Relaxed surfaces of MnSn2O6 (Pbcn)

Miller indices refer to the conventional cell with roughly a = 13.8 Å, b = 5.6 Å, c = 5.1 Å. A slab's termination, or an adsorbate's site, needn't be the most stable one. Unless it was free, the lattice is the bulk crystal's, which may come from another functional.

A (310) slab (12 Mn, 72 O and 24 Sn atoms, net moment 36 μB), relaxed in r2SCAN:
108
Lattice="5.0716 0 0 0 21.7422 0 0 0 24.0658" pbc="T T F"
O 0.425 3.12 7.164
O 2.111 13.991 7.164
O 0.215 10.248 7.299
O 2.321 21.12 7.299
O 2.281 6.683 7.416
O 0.255 17.554 7.416
O 4.791 0.324 7.942
Sn 3.985 2.201 7.946
O 2.817 11.195 7.942
Sn 3.623 13.072 7.946
O 3.058 4.178 7.991
O 4.708 7.508 8
O 4.549 15.049 7.991
O 2.9 18.379 8
Sn 3.78 9.333 8.101
Sn 3.827 20.204 8.101
Mn 3.714 5.914 8.154
Mn 3.894 16.785 8.154
O 2.248 1.769 8.8
O 0.288 12.64 8.8
Sn 1.332 3.659 8.931
O 0.37 5.44 8.891
Mn 1.276 7.09 8.913
O 2.015 8.833 8.873
Sn 1.204 14.53 8.931
O 2.165 16.311 8.891
Mn 1.26 17.961 8.913
O 0.52 19.704 8.873
Sn 1.154 10.796 9.03
Sn 1.382 21.668 9.03
O 4.805 2.632 9.749
O 2.884 6.314 9.689
O 2.803 13.503 9.749
O 4.724 17.186 9.689
O 4.558 9.957 9.897
O 3.049 20.828 9.897
O 0.521 7.427 10.676
O 2.015 18.298 10.676
O 2.242 3.79 10.793
O 0.294 14.661 10.793
O 0.373 0.139 10.866
O 2.163 11.01 10.866
Sn 3.887 2.827 11.538
Sn 3.93 6.575 11.46
Sn 3.72 13.698 11.538
Sn 3.677 17.446 11.46
O 2.88 1.062 11.591
O 4.759 4.731 11.612
O 3.081 8.527 11.577
Mn 3.797 10.261 11.566
O 4.727 11.933 11.591
O 2.849 15.602 11.612
O 4.526 19.398 11.577
Mn 3.81 21.132 11.566
Mn 1.261 0.61 12.499
O 0.545 2.344 12.489
O 2.223 6.14 12.454
Sn 1.351 8.044 12.528
O 0.344 9.809 12.475
Mn 1.274 11.481 12.499
O 1.991 13.215 12.489
O 0.313 17.011 12.454
Sn 1.184 18.915 12.528
O 2.191 20.68 12.475
Sn 1.394 4.296 12.606
Sn 1.141 15.168 12.606
O 2.909 10.732 13.2
O 4.699 21.603 13.2
O 4.778 7.081 13.273
O 2.829 17.952 13.273
O 3.056 3.444 13.39
O 4.551 14.315 13.39
O 2.022 0.914 14.169
O 0.514 11.785 14.169
O 2.269 8.239 14.317
O 0.267 19.11 14.317
O 0.348 4.557 14.377
O 2.188 15.428 14.377
Sn 3.69 0.075 15.036
Sn 3.918 10.946 15.036
Sn 3.868 7.212 15.134
Sn 3.74 18.083 15.134
O 4.551 2.038 15.193
Mn 3.812 3.781 15.153
O 2.906 5.431 15.175
O 3.056 12.909 15.193
Mn 3.796 14.652 15.153
O 4.701 16.302 15.175
O 4.784 9.102 15.266
O 2.824 19.973 15.266
Mn 1.178 4.957 15.912
Mn 1.358 15.828 15.912
Sn 1.244 1.538 15.965
Sn 1.292 12.41 15.965
O 2.172 3.363 16.066
O 0.523 6.693 16.075
Sn 1.449 8.67 16.12
O 2.255 10.547 16.124
O 0.364 14.234 16.066
O 2.013 17.564 16.075
Sn 1.087 19.541 16.12
O 0.281 21.418 16.124
O 4.817 4.188 16.65
O 2.791 15.059 16.65
O 2.751 0.623 16.767
O 4.856 11.494 16.767
O 2.961 7.751 16.901
O 4.646 18.622 16.901

A (311) slab (16 Mn, 96 O and 32 Sn atoms, net moment 48 μB), relaxed in r2SCAN:
144
Lattice="7.5586 0 0 2.6502 17.8127 0 0 0 25.8279" pbc="T T F"
O 2.14 10.946 7.154
O 6.274 5.171 7.378
O 3.429 13.498 7.535
O 5.516 16.706 7.57
O 4.011 1.291 7.659
O 3.302 4.247 7.686
O 7.123 7.523 7.783
O 6.641 10.118 7.776
O 2.828 16.296 7.885
O 7.946 13.152 8.129
Sn 3.723 11.62 8.189
O 1.133 1.022 8.318
Sn 2.589 2.53 8.335
O 4.488 7.218 8.274
Mn 5.9 8.627 8.282
Sn 9.517 14.559 8.322
O 0.719 3.572 8.385
O 4.212 9.606 8.407
O 7.681 15.69 8.411
Mn 6.952 17.51 8.365
Sn 7.836 5.611 8.516
Sn 8.282 11.087 8.52
Sn 4.734 5.204 8.69
Mn 2.952 8.182 8.795
Sn 6.329 14.262 8.85
Mn 4.202 16.936 8.795
Sn 6.975 2.082 8.882
O 5.445 12.425 9.066
O 5.956 0.374 9.197
O 1.969 6.437 9.16
O 1.416 9.172 9.253
O 5.398 3.262 9.391
O 4.653 15.215 9.526
O 2.403 11.806 9.707
O 5.811 17.645 9.753
O 6.516 5.703 10.012
O 6.235 8.581 10.041
O 2.803 2.601 10.341
O 7.475 11.028 10.438
O 9.66 14.509 10.368
O 3.839 5.117 10.579
O 3.303 16.889 10.597
O 7.501 1.923 10.82
O 3.308 7.801 10.771
O 6.972 13.909 10.771
Mn 2.397 6.208 11.106
Sn 8.064 9.118 11.065
O 1.099 4.761 11.24
O 4.554 10.687 11.189
Sn 5.964 12.157 11.153
Mn 3.724 15.14 11.187
Sn 6.613 0.105 11.261
Sn 4.548 3.236 11.28
O 7.91 16.386 11.39
O 8.317 7.133 11.527
O 4.223 13.331 11.489
O 4.904 1.24 11.646
Sn 4.906 8.713 11.599
Sn 2.849 11.826 11.66
Sn 1.453 2.85 11.845
Mn 7.052 5.705 11.762
Mn 8.411 14.611 11.792
Sn 6.157 17.556 11.751
O 2.004 10.011 12.095
O 6.13 4.085 12.201
O 5.616 6.8 12.24
O 5.177 15.808 12.17
O 1.97 0.899 12.379
O 8.786 12.831 12.379
O 6.657 9.348 12.543
O 2.45 15.218 12.637
O 3.231 3.365 12.881
O 2.822 6.162 12.947
O 6.253 12.121 13.19
O 6.955 0.179 13.285
O 4.083 8.628 13.449
O 7.476 14.509 13.448
O 0.437 2.727 13.588
O 7.482 5.442 13.627
O 3.527 11.532 13.658
O 6.7 17.329 13.733
Sn 4.6 6.677 13.983
Mn 7.851 12.729 14.036
Mn 6.56 3.822 14.066
Sn 2.547 9.784 14.077
Sn 1.147 0.814 14.229
O 8.708 8.287 14.182
Sn 5.854 15.514 14.168
O 5.295 2.394 14.301
O 4.48 14.009 14.339
O 8.352 10.953 14.438
Sn 1.505 6.291 14.548
O 4.954 4.766 14.588
Sn 6.998 9.422 14.567
Mn 4.979 12.2 14.641
O 4.15 16.653 14.639
Mn 3.656 3.319 14.722
Sn 2.739 15.182 14.675
Sn 5.548 0.409 14.763
O 6.111 7.603 15.008
O 2.745 1.726 15.057
O 9.29 13.431 15.057
O 2.214 4.41 15.249
O 5.4 10.45 15.231
O 8.787 16.312 15.39
O 3.25 6.926 15.487
O 6.602 12.831 15.46
O 7.377 0.945 15.787
O 7.095 3.823 15.816
O 2.892 9.694 16.075
O 6.301 15.534 16.121
O 4.051 12.124 16.302
O 8.214 6.264 16.437
O 4.637 0.355 16.575
O 7.656 9.153 16.631
O 4.084 3.09 16.668
O 3.259 14.915 16.762
Sn 6.637 7.445 16.946
Mn 3.101 1.345 17.032
Mn 4.502 10.403 17.033
Sn 2.374 13.078 16.978
Sn 1.319 4.322 17.138
Sn 5.775 3.916 17.312
Sn 7.98 16.252 17.308
O 5.334 5.955 17.443
O 8.581 11.649 17.417
O 4.492 17.733 17.421
Mn 0.153 0.899 17.546
Sn 3.464 6.997 17.492
O 4.92 8.504 17.51
Mn 1.751 9.83 17.463
Sn 6.745 12.781 17.505
O 1.565 2.309 17.553
Sn 4.981 15.72 17.639
O 8.316 14.188 17.699
O 5.876 11.043 17.943
O 6.489 2.004 18.045
O 2.751 5.28 18.141
O 9.621 17.222 18.052
O 2.042 8.236 18.169
O 3.187 10.634 18.258
O 5.274 13.842 18.293
O 7.337 4.356 18.45
O 6.564 16.394 18.674

A (210) slab (12 Mn, 72 O and 24 Sn atoms, net moment 36 μB), relaxed in r2SCAN with the first 45 atoms held:
108
Lattice="5.0716 0 0 0 17.7669 0 0 0 28.2143" pbc="T T F"
O 2.891 10.235 11.441
O 0.355 3.952 11.488
O 4.529 1.326 11.645
Mn 3.804 3.028 11.928
Sn 1.17 14.749 11.895
O 0.295 16.584 12.038
O 2.241 7.531 12.176
O 2.891 4.662 12.361
O 4.529 13.751 12.378
Sn 1.17 0.649 12.525
Sn 3.902 6.423 12.579
O 2.181 2.41 12.743
O 0.543 11.088 12.726
O 2.83 17.307 12.928
O 4.777 8.255 13.066
Mn 1.268 4.043 13.176
Sn 3.902 10.089 13.209
O 0.543 5.746 13.459
O 4.717 3.12 13.616
O 2.181 14.604 13.663
O 3.079 11.977 13.82
Sn 1.366 7.634 14.069
Mn 3.804 13.68 14.102
O 2.241 9.468 14.213
O 0.295 0.416 14.35
O 4.717 15.314 14.536
O 3.079 6.635 14.552
Sn 1.366 11.301 14.699
Sn 3.705 17.074 14.753
O 1.993 3.973 14.901
O 0.355 13.061 14.917
O 4.777 10.192 15.102
O 2.83 1.139 15.24
Sn 3.705 2.974 15.384
Mn 1.268 14.695 15.35
O 1.993 16.398 15.633
O 0.355 7.488 15.837
O 2.891 13.771 15.79
O 4.529 4.862 15.994
Sn 1.17 0.518 16.243
Mn 3.804 6.564 16.276
O 0.295 2.353 16.387
O 2.241 11.067 16.524
O 2.891 8.198 16.71
O 4.529 17.286 16.726
O 0.417 0.486 7.164
O 4.824 15.663 7.29
Mn 4.119 17.279 7.727
O 2.37 3.997 7.813
O 3.04 1.134 7.908
O 2.335 16.715 8.293
Sn 3.886 2.915 8.369
O 0.47 7.632 8.427
Sn 1.293 15.029 8.371
O 2.731 13.737 8.472
O 4.842 4.752 8.616
Mn 1.402 0.576 8.715
Sn 4.007 6.59 8.974
O 0.587 2.256 9.054
O 4.882 17.358 9.338
O 3.066 8.498 9.414
O 2.269 11.083 9.355
Sn 1.416 4.144 9.629
O 2.296 5.987 9.798
Mn 3.717 10.188 9.869
O 0.23 14.618 10.001
O 4.707 11.796 10.069
O 3.077 3.105 10.25
Sn 1.357 7.817 10.296
Sn 3.62 13.516 10.295
O 2.053 0.468 10.522
O 0.364 9.567 10.545
O 4.837 6.611 10.819
O 2.775 15.4 10.798
Mn 1.255 11.183 10.93
Sn 3.703 17.214 11.06
O 1.978 12.885 11.285
Sn 1.155 4.184 16.857
Sn 3.91 9.956 16.994
O 0.497 14.636 17.021
O 2.218 5.917 17.161
O 2.801 3.095 17.343
O 4.837 11.778 17.488
Mn 1.327 7.583 17.573
Sn 3.903 13.597 17.659
O 0.529 9.256 17.915
O 2.187 0.406 17.985
O 4.739 6.669 17.954
O 3.033 15.504 18.219
Sn 1.459 11.137 18.367
Mn 3.779 17.212 18.537
O 0.098 4.044 18.621
O 2.25 13.006 18.68
O 4.657 1.065 18.909
O 3.07 10.184 18.884
Sn 1.278 14.845 18.905
Sn 3.604 2.775 19.223
O 2.054 7.5 19.258
O 0.335 16.614 19.35
O 4.834 13.781 19.481
Mn 1.314 0.449 19.555
Sn 3.627 6.384 19.578
O 2.648 4.643 19.874
O 1.874 2.133 20.03
O 2.756 17.313 20.103
Sn 0.835 4.165 20.491
O 5.046 5.971 20.86
O 4.508 2.961 21.061

A (211) slab (16 Mn, 96 O and 32 Sn atoms, net moment 48 μB), relaxed in r2SCAN:
144
Lattice="7.5586 0 0 -0.7528 15.703 0 0 0 30.3435" pbc="T T F"
O 5.299 14.868 7.538
O 2.651 13.41 7.937
O 0.423 15.262 8.366
O -0.193 12.259 8.539
Mn 6.372 15.7 8.532
O 0.646 9.327 8.904
Sn 4.324 13.644 8.916
O 6.447 1.467 9.04
O 4.814 11.71 9.152
Sn 1.192 13.471 9.265
Sn 6.823 10.609 9.468
O 7.172 6.67 9.577
O 4.471 6.591 9.744
O 5.32 9.226 9.709
O 4.775 3.584 9.782
O 5.979 14.544 9.806
Mn 1.133 7.876 9.895
Sn 3.589 10.412 10.034
O 2.032 11.75 10.33
O 1.9 6.167 10.402
O 3.148 14.384 10.405
Sn 3.602 5.004 10.54
O 1.959 3.632 10.556
Mn 5.786 7.448 10.593
O 2.629 8.819 10.679
Sn 5.637 2.155 10.84
O 0.646 0.743 10.871
Sn 0.323 5.099 10.978
O 0.474 13.803 11.188
O -0.286 8.372 11.372
O 6.947 11.276 11.384
Sn 2.147 1.874 11.547
Mn 6.597 14.972 11.548
O 7.075 3.298 11.622
O 5.69 0.305 11.722
O 6.1 5.904 11.653
O 4.109 10.682 11.971
O 5.25 13.597 11.986
O 4.02 2.587 12.178
Sn 1.16 12.047 12.186
Mn 3.651 14.622 12.176
O 4.787 7.812 12.307
O 2.957 0.119 12.45
O 3.63 5.385 12.564
Sn 3.209 8.979 12.751
Sn 5.598 11.785 12.837
O 1.497 10.159 12.912
O 2.742 13.1 12.924
O 0.938 5.016 12.976
O 1.858 7.51 13.175
Mn 5.217 6.248 13.252
Sn 0.056 8.712 13.275
O -0.509 15.303 13.313
O 1.452 2.161 13.384
Sn -0.093 3.427 13.744
O -0.168 12.476 13.722
O 6.115 10.003 13.77
O 5.708 4.525 13.865
Mn 2.351 5.859 13.891
O 6.093 1.925 13.978
O 6.657 7.093 14.099
O 4.042 14.736 14.084
Sn 4.343 3.062 14.221
Sn 2.008 0.311 14.271
O 3.935 6.615 14.618
O 4.591 12.04 14.59
O 3.559 9.464 14.703
Sn 6.435 0.051 14.752
O 2.751 4.221 14.803
Mn 3.145 13.203 14.818
O 3.529 1.398 15.055
O 1.52 14.178 15.086
O 0.626 8.902 15.289
O 1.883 11.825 15.258
O 1.405 6.079 15.541
Mn 0.258 12.799 15.525
O 0.597 0.835 15.641
Sn 5.28 10.248 15.591
O 0.221 3.684 15.725
O 6.371 13.963 15.754
Sn -0.187 7.237 16.123
Sn 2.148 9.988 16.073
O 5.057 3.207 16.245
O 6.92 11.266 16.259
O 5.621 8.374 16.365
Mn 1.805 4.441 16.453
O 6.006 5.774 16.479
O 5.599 0.297 16.574
Sn 4.249 6.872 16.6
O 3.571 13.527 16.622
O 2.704 8.138 16.959
O 3.912 10.7 17.03
Sn 4.1 1.587 17.068
Mn 6.497 4.052 17.092
O 2.298 2.79 17.169
O 2.659 0.141 17.431
O 3.218 5.284 17.367
O 0.661 12.903 17.42
Sn 5.363 14.217 17.506
Sn 0.947 1.32 17.592
O 0.526 4.915 17.78
O 1.199 10.18 17.893
O 6.927 2.488 18.036
O 0.135 7.712 18.165
Mn -0.248 11.38 18.168
Sn 2.243 13.955 18.158
O 5.712 12.406 18.357
O -0.706 15.321 18.373
O 6.024 9.994 18.622
O 5.615 4.396 18.69
O 4.639 7.002 18.721
Sn 2.009 8.426 18.796
Mn 4.365 11.03 18.796
O 4.442 1.927 18.971
O 4.015 14.727 18.96
O 2.929 12.2 19.155
Sn 3.833 5.2 19.365
Sn 6.077 8.145 19.504
O 3.51 9.557 19.472
O 1.526 1.481 19.665
Mn 5.928 2.852 19.75
Sn 0.554 5.296 19.803
O 2.197 6.667 19.787
O 2.256 4.133 19.942
O 0.255 11.618 19.939
O 1.371 14.253 20.014
Sn -0.186 15.591 20.309
Mn 3.023 2.424 20.448
O 4.983 11.459 20.537
O 6.394 1.073 20.634
O 7.243 3.708 20.599
O 6.94 6.715 20.562
O 4.543 3.63 20.766
Sn 4.138 15.394 20.876
Sn 2.211 12.531 21.079
O 6.147 14.293 21.191
O 5.267 8.832 21.304
O 3.51 0.973 21.44
Sn 6.637 12.359 21.427
Mn 4.59 10.303 21.812
O 3.596 13.744 21.805
O 2.98 10.741 21.977
O 0.751 12.593 22.407
O 5.662 11.135 22.806
